Relaxed surfaces of NiSbO4 (I41md)

Miller indices refer to the conventional cell with roughly a = 6.6 Å, c = 6.1 Å. A slab's termination, or an adsorbate's site, needn't be the most stable one. Unless it was free, the lattice is the bulk crystal's, which may come from another functional.

A (100) slab with H added as an adsorbate (HNi6O24Sb6, net moment 7.1 μB), relaxed in RPBE with the first 22 atoms held:
37
Lattice="6.0887 0 0 0 6.6633 0 0 0 23.4808" pbc="T T F"
O 0.062 3.332 5.896
O 2.918 3.332 5.861
O 4.555 1.225 6.953
O 1.459 1.256 6.994
Sb 4.539 3.332 7.019
O 1.459 5.408 6.994
O 4.555 5.439 6.953
Ni 1.522 3.332 7.13
Ni 0.006 0 7.197
Sb 2.994 0 7.253
O 3.017 3.332 8.374
O 6.082 3.332 8.428
O 3.029 0 9.229
O 6.024 0 9.2
Sb 1.442 0 10.49
Ni 4.569 0 10.49
O 1.535 2.05 10.49
O 4.497 2.055 10.49
Ni 3.065 3.332 10.49
Sb 6.041 3.332 10.49
O 1.535 4.613 10.49
O 4.497 4.608 10.49
O 3.021 6.657 11.777
O 6.06 6.655 11.798
O 0.003 3.343 12.623
O 2.992 3.362 12.569
Sb 3.018 0.017 13.739
Ni 0.055 0.028 13.769
Ni 1.586 3.343 13.889
Sb 4.506 3.343 13.883
O 1.523 1.295 14.038
O 4.578 1.269 14.024
O 1.515 5.412 14.095
O 4.581 5.438 14.071
O 2.987 3.343 15.135
O 0.009 3.302 15.229
H 0.043 4.137 15.732

A (100) slab with H added as an adsorbate (HNi6O24Sb6, net moment 7.1 μB), relaxed in RPBE with the first 22 atoms held:
37
Lattice="6.0887 0 0 0 6.6633 0 0 0 23.4808" pbc="T T F"
O 0.062 3.332 5.896
O 2.918 3.332 5.861
O 4.555 1.225 6.953
O 1.459 1.256 6.994
Sb 4.539 3.332 7.019
O 1.459 5.408 6.994
O 4.555 5.439 6.953
Ni 1.522 3.332 7.13
Ni 0.006 0 7.197
Sb 2.994 0 7.253
O 3.017 3.332 8.374
O 6.082 3.332 8.428
O 3.029 0 9.229
O 6.024 0 9.2
Sb 1.442 0 10.49
Ni 4.569 0 10.49
O 1.535 2.05 10.49
O 4.497 2.055 10.49
Ni 3.065 3.332 10.49
Sb 6.041 3.332 10.49
O 1.535 4.613 10.49
O 4.497 4.608 10.49
O 3.025 0 11.766
O 6.061 0 11.799
O 0.007 3.332 12.633
O 2.992 3.332 12.57
Sb 3.02 0 13.726
Ni 0.056 0 13.773
Ni 1.601 3.332 13.902
Sb 4.507 3.332 13.881
O 4.574 1.246 14.035
O 4.574 5.418 14.035
O 1.527 1.27 14.06
O 1.527 5.393 14.06
O 0.01 3.332 15.157
O 3.007 3.332 15.152
H 6.035 3.332 16.123
